Relaxed structures from a DFT study of Mg on Hf's site next to interstitial H in HfZrO4 (Pc)

They can include metastable forms and reference structures, such as a clean host or a free molecule. Learned potentials proposed many of the starting structures, and made any amorphous part.

A periodic cell (HHf23MgO96Zr24, charge -1), relaxed in HSE06:
145
Lattice="-5.2703 -10.0914 5.0721 -5.2277 5.0457 -10.1443 5.2845 -5.0457 -10.1443" pbc="T T T"
Zr -0.102 -1.159 -17.749
O -1.384 -4.868 -16.459
O -1.401 0.163 -16.48
O -0.631 -2.191 -15.925
Hf -2.427 -6.241 -15.198
Hf 0.17 -3.891 -15.176
Hf -2.417 -1.178 -15.212
O -3.795 -0.181 -13.954
O -1.185 0.19 -13.959
O -3.791 -5.219 -13.946
O -1.171 -4.878 -13.937
O -4.516 -7.906 -13.423
O -1.895 -7.23 -13.388
O -4.52 -2.866 -13.407
O 0.709 -2.897 -13.373
O -1.888 -2.178 -13.414
Zr -5.377 -6.244 -12.669
Zr -0.128 -6.243 -12.653
Zr -2.755 -3.86 -12.673
Zr -0.093 -1.16 -12.709
Zr -2.749 1.183 -12.679
Zr -2.743 -8.951 -12.636
Zr 2.506 -3.837 -12.649
O -4.077 -10.197 -11.47
O -1.322 -9.846 -11.413
O -4.015 -5.224 -11.402
O 1.243 -5.235 -11.393
O -1.387 -4.853 -11.398
O 3.881 -4.868 -11.403
O -4.002 -0.183 -11.414
O -1.367 0.186 -11.418
O -3.314 -7.885 -10.854
O -5.953 -7.24 -10.867
O -3.32 -2.856 -10.869
O -5.937 -2.18 -10.863
O -0.682 -2.184 -10.862
O -0.675 -7.205 -10.83
O 1.941 -2.87 -10.821
O -3.316 2.176 -10.85
Hf -2.409 -1.185 -10.169
Hf -5.04 -8.937 -10.143
Hf 0.178 -8.942 -10.144
Hf -2.426 -6.22 -10.13
Hf 2.823 -6.226 -10.137
Hf -5.061 -3.87 -10.142
Hf 0.195 -3.872 -10.139
Hf -5.06 1.176 -10.144
Mg -2.366 -11.136 -10.025
O -3.842 -10.257 -8.879
O -3.808 -5.211 -8.877
O 1.447 -5.225 -8.871
O -6.434 -4.865 -8.879
O -1.182 -4.853 -8.866
O 4.072 -4.855 -8.877
O -3.81 -0.199 -8.901
O -6.431 0.18 -8.866
O -1.185 0.18 -8.889
O -1.169 -9.862 -8.833
O -4.53 -7.897 -8.337
O 0.725 -7.906 -8.324
O -7.169 -7.216 -8.331
O -1.92 -7.204 -8.315
O 3.347 -7.227 -8.336
O -4.541 -2.866 -8.332
O 0.704 -2.87 -8.319
O -7.158 -2.174 -8.329
O -1.916 -2.168 -8.339
O -4.527 2.163 -8.304
O -1.898 -12.278 -8.232
Zr -2.76 1.149 -7.691
Zr -0.177 -11.276 -7.614
Zr -2.767 -8.94 -7.635
Zr 2.477 -8.912 -7.603
Zr -5.388 -6.23 -7.607
Zr -0.147 -6.236 -7.6
Zr -8.022 -3.867 -7.609
Zr -2.769 -3.859 -7.601
Zr 2.482 -3.866 -7.599
Zr -5.399 -1.186 -7.587
Zr -0.141 -1.184 -7.6
O -4.012 -10.281 -6.329
O 1.226 -10.281 -6.329
O -1.398 -9.899 -6.311
O -9.274 -5.236 -6.343
O -4.024 -5.228 -6.331
O 1.217 -5.227 -6.328
O -6.645 -4.855 -6.334
O -1.406 -4.853 -6.32
O -4.037 -0.139 -6.339
O -1.433 0.194 -6.339
O -0.691 -12.269 -5.75
O -3.331 -7.904 -5.787
O 1.93 -7.907 -5.789
O -5.96 -7.237 -5.808
O -0.698 -7.227 -5.777
O -8.581 -2.87 -5.797
O 1.913 -2.857 -5.785
O -3.348 -2.844 -5.8
O -5.958 -2.186 -5.778
O -0.711 -2.181 -5.792
O -3.26 2.212 -5.721
H -2.453 1.835 -5.349
Hf 0.194 -13.962 -5.064
Hf -2.434 -11.267 -5.062
Hf -5.051 -8.903 -5.072
Hf 0.183 -8.926 -5.072
Hf -7.691 -6.217 -5.079
Hf -2.448 -6.224 -5.064
Hf -5.076 -3.886 -5.056
Hf 0.179 -3.871 -5.067
Hf -2.451 -1.179 -5.063
O -3.826 -10.276 -3.804
O -1.191 -9.911 -3.794
O -9.078 -5.241 -3.825
O -3.817 -5.215 -3.805
O -6.457 -4.89 -3.811
O -1.191 -4.865 -3.796
O -3.821 -0.175 -3.812
O -1.195 0.192 -3.82
O -4.546 -7.915 -3.261
O -7.18 -7.247 -3.291
O -1.921 -7.219 -3.255
O -4.55 -2.869 -3.26
O 0.701 -2.871 -3.255
O -1.923 -2.176 -3.267
O -1.936 -12.26 -3.24
Zr -2.783 -8.909 -2.533
Zr -5.455 -6.245 -2.465
Zr -0.15 -6.229 -2.532
Zr -2.786 -3.87 -2.526
Zr -0.156 -1.172 -2.539
O -4.044 -10.273 -1.263
O -1.411 -9.904 -1.255
O -4.009 -5.25 -1.255
O -1.396 -4.852 -1.252
O -3.317 -7.911 -0.71
O -5.971 -7.27 -0.726
O -3.35 -2.86 -0.726
O -0.715 -2.186 -0.716
Hf -2.452 -11.27 0
Hf -5.062 -8.891 0.005
Hf -2.45 -6.214 0.008
O -3.829 -10.283 1.268
O -3.837 -5.225 1.264
O -4.546 -7.915 1.808

A periodic cell (HHf23MgO96Zr24, charge -3), relaxed in HSE06:
145
Lattice="-5.2703 -10.0914 5.0721 -5.2277 5.0457 -10.1443 5.2845 -5.0457 -10.1443" pbc="T T T"
Zr 0 -1.317 -17.584
O -1.377 -4.893 -16.514
O -1.425 0.138 -16.444
O -0.739 -2.22 -15.82
Hf -2.404 -6.206 -15.215
Hf -2.451 -1.189 -15.196
Hf 0.398 -3.813 -15.124
O -1.185 -4.828 -13.964
O -3.823 -0.18 -13.952
O -3.794 -5.218 -13.95
O -1.2 0.205 -13.945
O -4.504 -7.884 -13.424
O -1.897 -7.216 -13.405
O -4.52 -2.872 -13.409
O 0.674 -2.916 -13.283
O -1.931 -2.13 -13.345
Zr -5.37 -6.236 -12.678
Zr -0.154 -6.238 -12.66
Zr -2.736 -3.864 -12.684
Zr 2.497 -3.885 -12.737
Zr -0.12 -1.144 -12.688
Zr -2.75 1.181 -12.701
Zr -2.741 -8.934 -12.628
O -4.138 -10.06 -11.498
O -1.338 -9.866 -11.423
O -4.012 -5.214 -11.404
O 1.256 -5.241 -11.373
O -1.378 -4.855 -11.4
O 3.89 -4.871 -11.399
O -3.989 -0.209 -11.422
O -1.369 0.195 -11.415
O -5.958 -7.229 -10.877
O -5.943 -2.193 -10.873
O -3.321 2.194 -10.938
O -3.316 -7.85 -10.835
O -0.682 -7.218 -10.806
O -3.308 -2.863 -10.842
O 1.95 -2.872 -10.818
O -0.677 -2.175 -10.836
Hf -5.055 1.15 -10.196
Hf 0.167 -8.954 -10.144
Hf -5.066 -8.909 -10.13
Hf -2.414 -6.212 -10.117
Hf 2.857 -6.223 -10.113
Hf -5.05 -3.862 -10.139
Hf 0.229 -3.865 -10.141
Hf -2.407 -1.172 -10.145
Mg -2.395 -11.34 -10.047
O -3.859 -10.297 -8.905
O -3.801 -5.21 -8.867
O 1.467 -5.237 -8.857
O -6.425 -4.866 -8.883
O -1.165 -4.856 -8.864
O -3.801 -0.18 -8.876
O -6.425 0.166 -8.905
O -1.152 0.157 -8.901
O -1.17 -9.88 -8.838
O 4.114 -4.896 -8.844
O -4.535 2.189 -8.523
O -7.156 -7.22 -8.354
O -4.523 -7.907 -8.326
O 0.717 -7.915 -8.321
O -1.923 -7.212 -8.301
O 3.374 -7.247 -8.295
O -4.543 -2.862 -8.322
O 0.72 -2.879 -8.313
O -7.15 -2.179 -8.34
O -1.916 -2.176 -8.331
O -1.89 -12.247 -8.147
Zr -2.767 -8.976 -7.66
Zr -0.176 -11.284 -7.599
Zr 2.486 -8.919 -7.604
Zr -5.387 -6.226 -7.608
Zr -0.145 -6.245 -7.602
Zr -8.033 -3.853 -7.606
Zr 2.518 -3.895 -7.593
Zr -2.77 -3.847 -7.587
Zr -5.394 -1.16 -7.585
Zr -0.143 -1.183 -7.613
Zr -2.8 1.252 -7.615
O -1.412 0.2 -6.353
O -4.016 -10.276 -6.336
O 1.227 -10.276 -6.324
O -1.399 -9.897 -6.309
O -9.278 -5.233 -6.333
O -4.03 -5.222 -6.325
O 1.202 -5.226 -6.328
O -6.649 -4.858 -6.345
O -1.416 -4.86 -6.326
O -3.991 -0.142 -6.313
O -3.624 2.525 -6.221
O -3.324 -7.91 -5.793
O 1.899 -7.909 -5.793
O -5.95 -7.238 -5.832
O -0.697 -7.224 -5.771
O -8.574 -2.856 -5.812
O 1.918 -2.859 -5.782
O -3.34 -2.838 -5.778
O -5.948 -2.189 -5.781
O -0.725 -2.183 -5.806
O -0.662 -12.261 -5.708
Hf -2.426 -11.295 -5.07
Hf -5.055 -8.902 -5.068
Hf 0.177 -8.931 -5.074
Hf -7.698 -6.215 -5.094
Hf -2.453 -6.233 -5.071
Hf 0.165 -3.864 -5.082
Hf -2.453 -1.131 -5.059
Hf 0.193 -13.984 -5.026
Hf -5.071 -3.876 -5.042
H -2.962 1.344 -4.546
O -3.807 -10.28 -3.809
O -1.19 -9.913 -3.789
O -9.019 -5.224 -3.814
O -3.81 -5.238 -3.804
O -6.445 -4.893 -3.823
O -1.193 -4.874 -3.811
O -1.154 0.121 -3.798
O -3.937 -0.413 -3.732
O -7.132 -7.265 -3.372
O -4.535 -7.917 -3.264
O -1.918 -7.233 -3.264
O 0.706 -2.875 -3.285
O -1.921 -2.206 -3.278
O -1.927 -12.273 -3.238
O -4.595 -2.95 -3.195
Zr -0.158 -6.235 -2.55
Zr -2.786 -8.916 -2.537
Zr -5.46 -6.233 -2.483
Zr -2.799 -3.858 -2.521
Zr -0.145 -1.198 -2.52
O -4.049 -10.277 -1.264
O -1.415 -9.899 -1.255
O -1.409 -4.886 -1.279
O -4.024 -5.267 -1.247
O -6.027 -7.294 -0.767
O -0.741 -2.224 -0.765
O -3.345 -7.915 -0.716
O -3.34 -2.875 -0.692
Hf -2.46 -11.26 -0.004
Hf -5.108 -8.899 -0.014
Hf -2.459 -6.224 0.001
O -3.818 -10.278 1.271
O -3.833 -5.234 1.266
O -4.561 -7.915 1.785

A periodic cell (HHf23MgO96Zr24, charge -1), relaxed in DD-r2SCAN (20.5% exact exchange):
145
Lattice="-5.2573 -10.0683 5.0593 -5.2122 5.0342 -10.1186 5.2723 -5.0342 -10.1186" pbc="T T T"
Zr -0.095 -1.155 -17.705
O -1.367 -4.854 -16.418
O -1.383 0.167 -16.438
O -0.624 -2.182 -15.871
Hf -2.418 -6.224 -15.162
Hf -2.407 -1.172 -15.175
Hf 0.172 -3.884 -15.139
O -3.786 -5.215 -13.914
O -1.173 -4.859 -13.906
O -3.79 -0.188 -13.922
O -1.186 0.197 -13.927
O -4.508 -7.9 -13.38
O -4.514 -2.871 -13.362
O -1.889 -2.161 -13.369
O -1.894 -7.203 -13.345
O 0.702 -2.902 -13.329
Zr -0.089 -1.157 -12.678
Zr -2.732 -8.932 -12.607
Zr -5.358 -6.228 -12.639
Zr -0.123 -6.226 -12.623
Zr -2.744 -3.853 -12.642
Zr 2.503 -3.829 -12.618
Zr -2.738 1.179 -12.648
O -4.051 -10.182 -11.437
O -1.308 -9.818 -11.387
O -3.993 -5.216 -11.374
O 1.251 -5.226 -11.364
O 3.882 -4.853 -11.374
O -1.372 -4.838 -11.371
O -3.98 -0.187 -11.384
O -1.352 0.189 -11.39
O -3.3 -7.871 -10.815
O -5.931 -7.22 -10.827
O -0.667 -7.183 -10.79
O -3.305 -2.854 -10.829
O 1.943 -2.868 -10.78
O -5.916 -2.171 -10.823
O -0.674 -2.175 -10.822
O -3.301 2.166 -10.809
Hf -5.024 -8.921 -10.119
Hf 0.18 -8.922 -10.119
Hf -2.418 -6.204 -10.106
Hf 2.818 -6.21 -10.111
Hf -5.045 -3.863 -10.118
Hf 0.197 -3.865 -10.114
Hf -2.401 -1.18 -10.143
Hf -5.044 1.171 -10.119
Mg -2.363 -11.106 -10.007
O -3.836 -10.241 -8.861
O -3.803 -5.207 -8.858
O 1.437 -5.221 -8.852
O -6.423 -4.847 -8.861
O 4.056 -4.836 -8.858
O -3.805 -0.205 -8.88
O -1.186 0.186 -8.871
O -1.171 -9.834 -8.819
O -1.184 -4.834 -8.848
O -6.419 0.187 -8.848
O -4.525 -7.891 -8.306
O 0.718 -7.899 -8.292
O -7.157 -7.188 -8.3
O -1.92 -7.177 -8.285
O 3.334 -7.199 -8.304
O -4.535 -2.87 -8.302
O 0.697 -2.875 -8.287
O -7.145 -2.158 -8.298
O -1.916 -2.152 -8.307
O -4.521 2.147 -8.273
O -1.903 -12.237 -8.202
Zr -2.75 1.147 -7.669
Zr -0.174 -11.248 -7.6
Zr -2.757 -8.922 -7.618
Zr 2.474 -8.893 -7.584
Zr -5.371 -6.215 -7.59
Zr -0.143 -6.22 -7.582
Zr -7.998 -3.859 -7.592
Zr -2.759 -3.852 -7.584
Zr 2.48 -3.858 -7.582
Zr -5.381 -1.181 -7.569
Zr -0.137 -1.179 -7.583
O -3.991 -10.261 -6.313
O 1.233 -10.262 -6.314
O -1.383 -9.872 -6.298
O -9.239 -5.228 -6.328
O -4.004 -5.22 -6.315
O 1.225 -5.22 -6.312
O -6.617 -4.84 -6.32
O -1.391 -4.838 -6.305
O -4.014 -0.142 -6.322
O -1.417 0.198 -6.323
O -3.317 -7.89 -5.76
O 1.931 -7.893 -5.761
O -5.94 -7.217 -5.782
O -8.552 -2.868 -5.77
O 1.913 -2.855 -5.758
O -3.333 -2.842 -5.773
O -5.937 -2.177 -5.752
O -0.703 -2.171 -5.764
O -0.684 -12.237 -5.725
O -0.691 -7.206 -5.749
O -3.25 2.205 -5.694
H -2.446 1.834 -5.321
Hf 0.195 -13.932 -5.053
Hf -2.426 -11.239 -5.052
Hf -5.037 -8.886 -5.061
Hf 0.184 -8.908 -5.061
Hf -7.669 -6.201 -5.068
Hf -2.441 -6.208 -5.052
Hf 0.18 -3.864 -5.055
Hf -2.444 -1.174 -5.052
Hf -5.061 -3.879 -5.044
O -3.822 -10.26 -3.799
O -1.194 -9.881 -3.789
O -9.06 -5.237 -3.819
O -3.815 -5.213 -3.798
O -6.447 -4.871 -3.806
O -1.195 -4.846 -3.791
O -3.819 -0.183 -3.804
O -1.201 0.202 -3.814
O -7.168 -7.219 -3.274
O -1.937 -12.221 -3.223
O -4.541 -7.909 -3.243
O -1.923 -7.192 -3.237
O -4.545 -2.874 -3.242
O 0.693 -2.875 -3.237
O -1.925 -2.159 -3.249
Zr -2.773 -8.89 -2.528
Zr -5.438 -6.227 -2.461
Zr -0.148 -6.213 -2.527
Zr -2.777 -3.863 -2.52
Zr -0.154 -1.168 -2.534
O -4.024 -10.253 -1.261
O -1.398 -9.878 -1.253
O -3.989 -5.241 -1.253
O -1.383 -4.838 -1.25
O -3.305 -7.897 -0.697
O -5.954 -7.246 -0.71
O -3.336 -2.857 -0.711
O -0.708 -2.177 -0.702
Hf -2.445 -11.242 -0.002
Hf -5.05 -8.872 0.002
Hf -2.444 -6.198 0.006
O -3.828 -10.266 1.26
O -3.834 -5.221 1.257
O -4.543 -7.908 1.813

A periodic cell (HHf23MgO96Zr24, charge -3), relaxed in DD-r2SCAN (20.5% exact exchange):
145
Lattice="-5.2573 -10.0683 5.0593 -5.2122 5.0342 -10.1186 5.2723 -5.0342 -10.1186" pbc="T T T"
Zr 0.009 -1.312 -17.537
O -1.357 -4.869 -16.466
O -1.409 0.144 -16.402
O -0.732 -2.207 -15.76
Hf -2.395 -6.186 -15.176
Hf -2.443 -1.181 -15.158
Hf 0.395 -3.805 -15.087
O -3.79 -5.212 -13.917
O -1.187 -4.809 -13.931
O -3.821 -0.186 -13.919
O -1.204 0.212 -13.912
O -4.499 -7.876 -13.379
O -1.899 -7.186 -13.36
O -4.516 -2.876 -13.362
O -1.936 -2.112 -13.298
O 0.659 -2.923 -13.234
Zr -2.727 -3.855 -12.651
Zr 2.492 -3.874 -12.702
Zr -0.118 -1.142 -12.657
Zr -2.742 1.178 -12.669
Zr -2.734 -8.913 -12.597
Zr -5.355 -6.218 -12.648
Zr -0.15 -6.222 -12.626
O -4.116 -10.038 -11.461
O -1.326 -9.837 -11.394
O -3.993 -5.204 -11.375
O 3.889 -4.853 -11.369
O -1.365 -4.838 -11.37
O -3.971 -0.211 -11.393
O -1.357 0.2 -11.385
O 1.263 -5.231 -11.345
O -3.31 2.187 -10.9
O -3.304 -7.834 -10.794
O -5.939 -7.206 -10.838
O -0.676 -7.195 -10.764
O -3.296 -2.859 -10.8
O 1.949 -2.87 -10.773
O -5.924 -2.183 -10.831
O -0.671 -2.164 -10.793
Hf -5.042 1.147 -10.171
Hf -5.054 -8.89 -10.105
Hf 0.168 -8.933 -10.118
Hf -2.409 -6.194 -10.092
Hf 2.851 -6.205 -10.087
Hf -5.038 -3.855 -10.114
Hf 0.227 -3.858 -10.115
Hf -2.402 -1.166 -10.12
Mg -2.394 -11.308 -10.024
O -3.856 -10.281 -8.885
O -6.417 -4.845 -8.863
O -3.8 -0.188 -8.858
O -6.416 0.176 -8.883
O -1.159 0.167 -8.879
O -1.175 -9.853 -8.823
O -3.8 -5.205 -8.847
O 1.453 -5.232 -8.838
O 4.094 -4.873 -8.825
O -1.172 -4.835 -8.843
O -4.53 2.173 -8.497
O -4.52 -7.9 -8.293
O 0.709 -7.908 -8.287
O -7.145 -7.191 -8.323
O -1.926 -7.185 -8.269
O 3.362 -7.216 -8.262
O -4.539 -2.865 -8.29
O 0.709 -2.883 -8.28
O -7.14 -2.161 -8.306
O -1.92 -2.158 -8.299
O -1.899 -12.202 -8.108
Zr -0.172 -11.254 -7.581
Zr -2.759 -8.955 -7.642
Zr 2.483 -8.898 -7.585
Zr -5.373 -6.21 -7.589
Zr -0.144 -6.228 -7.583
Zr 2.513 -3.886 -7.575
Zr -8.01 -3.844 -7.586
Zr -2.762 -3.84 -7.569
Zr -5.377 -1.153 -7.567
Zr -0.143 -1.178 -7.594
Zr -2.79 1.247 -7.598
O -3.998 -10.256 -6.32
O 1.235 -10.255 -6.309
O -1.385 -9.867 -6.294
O -9.246 -5.221 -6.316
O -4.012 -5.213 -6.309
O 1.207 -5.216 -6.311
O -6.624 -4.841 -6.327
O -1.405 -4.845 -6.31
O -3.972 -0.142 -6.297
O -1.401 0.203 -6.334
O -3.618 2.523 -6.206
O -3.314 -7.896 -5.765
O 1.898 -7.893 -5.764
O -5.932 -7.217 -5.806
O -8.548 -2.851 -5.782
O 1.916 -2.856 -5.754
O -3.329 -2.836 -5.751
O -5.929 -2.178 -5.754
O -0.72 -2.175 -5.779
O -0.657 -12.226 -5.68
O -0.692 -7.201 -5.741
Hf -2.421 -11.263 -5.059
Hf -5.044 -8.884 -5.056
Hf 0.177 -8.911 -5.061
Hf -7.679 -6.198 -5.08
Hf -2.449 -6.215 -5.058
Hf 0.164 -3.857 -5.069
Hf 0.191 -13.951 -5.014
Hf -5.06 -3.868 -5.03
Hf -2.446 -1.13 -5.045
H -2.962 1.356 -4.526
O -3.808 -10.263 -3.802
O -1.196 -9.881 -3.783
O -9.008 -5.223 -3.802
O -3.812 -5.233 -3.796
O -6.44 -4.87 -3.816
O -1.201 -4.854 -3.804
O -1.157 0.127 -3.79
O -3.931 -0.414 -3.731
O -7.119 -7.237 -3.358
O 0.695 -2.878 -3.267
O -1.924 -2.19 -3.259
O -1.932 -12.23 -3.219
O -4.533 -7.908 -3.244
O -1.923 -7.204 -3.244
O -4.591 -2.95 -3.177
Zr -2.78 -8.896 -2.531
Zr -5.447 -6.215 -2.477
Zr -0.159 -6.219 -2.544
Zr -2.792 -3.851 -2.514
Zr -0.144 -1.192 -2.514
O -4.032 -10.256 -1.26
O -1.404 -9.871 -1.252
O -1.401 -4.871 -1.275
O -4.007 -5.257 -1.243
O -6.014 -7.271 -0.75
O -0.738 -2.214 -0.752
O -3.335 -7.9 -0.7
O -3.329 -2.871 -0.676
Hf -2.456 -11.231 -0.004
Hf -5.098 -8.879 -0.013
Hf -2.455 -6.206 0.002
O -3.817 -10.26 1.265
O -3.832 -5.228 1.261
O -4.56 -7.906 1.793

A periodic cell (HHf23MgO96Zr24, charge -1), relaxed in r2SCAN:
145
Lattice="-5.2808 -10.1022 5.078 -5.2348 5.0511 -10.1561 5.2962 -5.0511 -10.1561" pbc="T T T"
Zr -0.094 -1.159 -17.773
O -1.376 -4.869 -16.475
O -1.391 0.168 -16.496
O -0.625 -2.192 -15.928
Hf -2.427 -6.246 -15.22
Hf 0.174 -3.898 -15.198
Hf -2.416 -1.176 -15.233
O -3.797 -5.235 -13.965
O -1.173 -4.873 -13.957
O -3.801 -0.191 -13.974
O -1.186 0.201 -13.979
O -4.531 -7.929 -13.429
O -1.907 -7.225 -13.395
O -4.537 -2.883 -13.413
O 0.703 -2.913 -13.38
O -1.9 -2.166 -13.42
Zr -2.741 -8.963 -12.656
Zr -5.38 -6.249 -12.688
Zr -0.121 -6.248 -12.672
Zr -2.754 -3.866 -12.691
Zr 2.515 -3.843 -12.666
Zr -0.087 -1.16 -12.728
Zr -2.748 1.183 -12.697
O -4.07 -10.218 -11.475
O -1.316 -9.849 -11.426
O -4.013 -5.234 -11.413
O 1.254 -5.244 -11.403
O -1.381 -4.854 -11.409
O 3.896 -4.868 -11.412
O -4.001 -0.187 -11.424
O -1.36 0.19 -11.429
O -3.315 -7.895 -10.852
O -5.957 -7.246 -10.865
O -3.32 -2.861 -10.867
O -5.942 -2.181 -10.861
O -0.677 -2.186 -10.86
O -0.669 -7.21 -10.827
O 1.951 -2.875 -10.817
O -3.315 2.176 -10.847
Hf 0.183 -8.952 -10.161
Hf -5.045 -8.95 -10.159
Hf 2.832 -6.231 -10.151
Hf -5.066 -3.877 -10.158
Hf 0.199 -3.878 -10.153
Hf -2.409 -1.184 -10.183
Hf -5.065 1.175 -10.159
Hf -2.427 -6.225 -10.145
Mg -2.371 -11.146 -10.048
O -3.848 -10.278 -8.895
O -1.172 -9.866 -8.852
O -3.815 -5.227 -8.891
O 1.449 -5.241 -8.884
O -6.446 -4.86 -8.894
O -1.184 -4.848 -8.88
O 4.08 -4.85 -8.89
O -3.818 -0.21 -8.914
O -6.443 0.19 -8.88
O -1.186 0.19 -8.905
O -4.548 -7.92 -8.337
O 0.718 -7.928 -8.323
O -7.191 -7.21 -8.332
O -1.932 -7.199 -8.316
O 3.345 -7.221 -8.335
O -4.559 -2.883 -8.333
O 0.697 -2.887 -8.318
O -7.18 -2.163 -8.329
O -1.928 -2.157 -8.339
O -4.544 2.153 -8.306
O -1.913 -12.276 -8.23
Zr -2.761 1.15 -7.702
Zr -0.173 -11.285 -7.629
Zr -2.768 -8.952 -7.649
Zr 2.487 -8.923 -7.615
Zr -5.393 -6.235 -7.621
Zr -0.142 -6.241 -7.613
Zr -8.032 -3.873 -7.623
Zr -2.769 -3.865 -7.614
Zr 2.492 -3.871 -7.612
Zr -5.403 -1.186 -7.6
Zr -0.136 -1.183 -7.613
O -4.011 -10.296 -6.334
O 1.235 -10.297 -6.334
O -1.392 -9.904 -6.318
O -9.283 -5.246 -6.348
O -4.024 -5.238 -6.335
O 1.228 -5.237 -6.332
O -6.649 -4.855 -6.34
O -1.401 -4.853 -6.325
O -4.035 -0.143 -6.343
O -1.427 0.2 -6.344
O -3.332 -7.913 -5.779
O 1.939 -7.917 -5.781
O -5.966 -7.243 -5.801
O -0.694 -7.233 -5.769
O -8.591 -2.875 -5.79
O 1.922 -2.861 -5.777
O -3.348 -2.849 -5.793
O -5.963 -2.187 -5.771
O -0.707 -2.181 -5.783
O -0.687 -12.281 -5.743
O -3.265 2.216 -5.714
H -2.461 1.824 -5.342
Hf 0.197 -13.979 -5.074
Hf -2.435 -11.277 -5.073
Hf -5.057 -8.916 -5.083
Hf 0.186 -8.938 -5.082
Hf -7.702 -6.222 -5.089
Hf -2.449 -6.229 -5.073
Hf -5.082 -3.893 -5.066
Hf 0.183 -3.877 -5.076
Hf -2.453 -1.178 -5.073
O -3.834 -10.297 -3.812
O -1.194 -9.912 -3.803
O -9.095 -5.256 -3.832
O -3.827 -5.233 -3.812
O -6.47 -4.885 -3.82
O -1.195 -4.859 -3.804
O -3.831 -0.186 -3.818
O -1.201 0.206 -3.827
O -4.565 -7.937 -3.256
O -7.203 -7.24 -3.285
O -4.569 -2.887 -3.254
O -1.938 -2.164 -3.261
O -1.949 -12.259 -3.235
O -1.935 -7.213 -3.25
O 0.692 -2.887 -3.249
Zr -2.784 -8.92 -2.54
Zr -5.459 -6.248 -2.474
Zr -0.147 -6.234 -2.539
Zr -2.787 -3.876 -2.533
Zr -0.153 -1.17 -2.547
O -4.045 -10.287 -1.262
O -1.407 -9.91 -1.255
O -4.009 -5.259 -1.254
O -1.392 -4.853 -1.251
O -3.32 -7.92 -0.697
O -5.979 -7.27 -0.711
O -3.351 -2.863 -0.712
O -0.712 -2.187 -0.703
Hf -2.455 -11.28 -0.004
Hf -5.072 -8.9 0
Hf -2.453 -6.218 0.004
O -3.84 -10.303 1.265
O -3.847 -5.241 1.262
O -4.567 -7.937 1.819
